Relaxed structures: P-3m1 MgI2(0001) on P3121 Se(10-10)

4 cells of MgI2(0001) on 3 of Se(10-10), with [11-20] along [1-210]; the film is strained by +4.9% and +3.8% in the plane and −2.4% along its normal. The learned potential PET-MAD placed the film on the substrate, for up to three pairs of terminations. DFT then relaxed up to 6 Å on each side of the interface, with the rest of the substrate held and the rest of the film rigid, and the same atoms of each slab alone.

The interface (24 I, 12 Mg and 54 Se atoms), relaxed in r2SCAN+rVV10:
90
Lattice="4.312 0 0 0 15.0937 0 0 0 53.76" pbc="T T F"
Se 2.602 4.926 6.542
Se 2.602 9.957 6.542
Se 2.602 14.988 6.542
Se 1.185 1.598 7.322
Se 1.185 6.629 7.322
Se 1.185 11.66 7.322
Se 2.619 3.26 8.237
Se 2.619 8.291 8.237
Se 2.619 13.322 8.237
Se 0.456 5.018 10.422
Se 0.456 10.05 10.422
Se 0.456 15.081 10.422
Se 3.33 1.677 11.267
Se 3.33 6.708 11.267
Se 3.33 11.739 11.267
Se 0.491 3.354 12.117
Se 0.491 8.385 12.117
Se 0.491 13.417 12.117
Se 2.647 0 14.15
Se 2.647 5.031 14.15
Se 2.647 10.062 14.15
Se 1.174 1.677 15.001
Se 1.174 6.708 15.001
Se 1.174 11.739 15.001
Se 2.647 3.354 15.852
Se 2.647 8.385 15.852
Se 2.647 13.417 15.852
Se 0.491 0 17.884
Se 0.491 5.031 17.884
Se 0.491 10.062 17.884
Se 3.33 1.677 18.735
Se 3.33 6.708 18.735
Se 3.33 11.739 18.735
Se 0.491 3.354 19.586
Se 0.491 8.385 19.586
Se 0.491 13.417 19.586
Se 2.647 0 21.619
Se 2.647 5.031 21.619
Se 2.647 10.062 21.619
Se 1.18 1.686 22.473
Se 1.173 6.708 22.478
Se 1.174 11.739 22.482
Se 2.632 3.37 23.334
Se 2.634 8.39 23.327
Se 2.631 13.428 23.334
Se 0.449 0.088 25.407
Se 0.446 10.099 25.433
Se 0.457 5.114 25.501
Se 3.32 1.761 26.345
Se 3.28 11.793 26.251
Se 3.311 6.788 26.392
Se 0.39 13.496 27.074
Se 0.446 3.448 27.184
Se 0.426 8.507 27.191
I 0.594 6.66 30.513
I 2.732 10.491 30.523
I 2.733 2.884 30.612
I 0.618 14.276 30.682
Mg 2.742 7.952 32.104
Mg 0.585 4.165 32.188
Mg 0.596 11.71 32.183
Mg 2.755 0.403 32.288
I 0.584 9.179 33.736
I 2.745 5.454 33.761
I 2.76 12.932 33.827
I 0.587 1.682 33.865
I 2.743 2.926 37.298
I 0.587 6.7 37.298
I 2.743 10.473 37.298
I 0.587 14.247 37.298
Mg 2.744 0.404 38.905
Mg 0.588 4.178 38.905
Mg 2.744 7.951 38.905
Mg 0.588 11.725 38.905
I 0.588 1.659 40.51
I 2.744 5.432 40.51
I 0.588 9.205 40.51
I 2.744 12.979 40.51
I 2.74 2.931 44.023
I 0.584 6.705 44.023
I 2.74 10.478 44.023
I 0.584 14.252 44.023
Mg 2.737 0.414 45.63
Mg 0.581 4.187 45.63
Mg 2.737 7.961 45.63
Mg 0.581 11.734 45.63
I 0.584 1.665 47.221
I 2.74 5.438 47.221
I 0.584 9.211 47.221
I 2.74 12.985 47.221

The strained slab of P-3m1 MgI2(0001) alone (24 I and 12 Mg atoms), relaxed in r2SCAN+rVV10:
36
Lattice="4.312 0 0 0 15.0937 0 0 0 30.24" pbc="T T F"
I 2.739 2.928 6.806
I 0.583 6.701 6.806
I 2.739 10.474 6.806
I 0.583 14.248 6.806
Mg 2.739 0.409 8.401
Mg 0.583 4.182 8.401
Mg 2.739 7.955 8.401
Mg 0.583 11.729 8.401
I 0.582 1.66 10.006
I 2.738 5.433 10.006
I 0.582 9.207 10.006
I 2.738 12.98 10.006
I 2.741 2.929 13.511
I 0.585 6.702 13.511
I 2.741 10.476 13.511
I 0.585 14.249 13.511
Mg 2.742 0.407 15.119
Mg 0.586 4.18 15.119
Mg 2.742 7.954 15.119
Mg 0.586 11.727 15.119
I 0.586 1.661 16.724
I 2.742 5.435 16.724
I 0.586 9.208 16.724
I 2.742 12.981 16.724
I 2.737 2.934 20.236
I 0.581 6.708 20.236
I 2.737 10.481 20.236
I 0.581 14.254 20.236
Mg 2.735 0.416 21.843
Mg 0.579 4.19 21.843
Mg 2.735 7.963 21.843
Mg 0.579 11.737 21.843
I 0.582 1.667 23.434
I 2.738 5.441 23.434
I 0.582 9.214 23.434
I 2.738 12.987 23.434
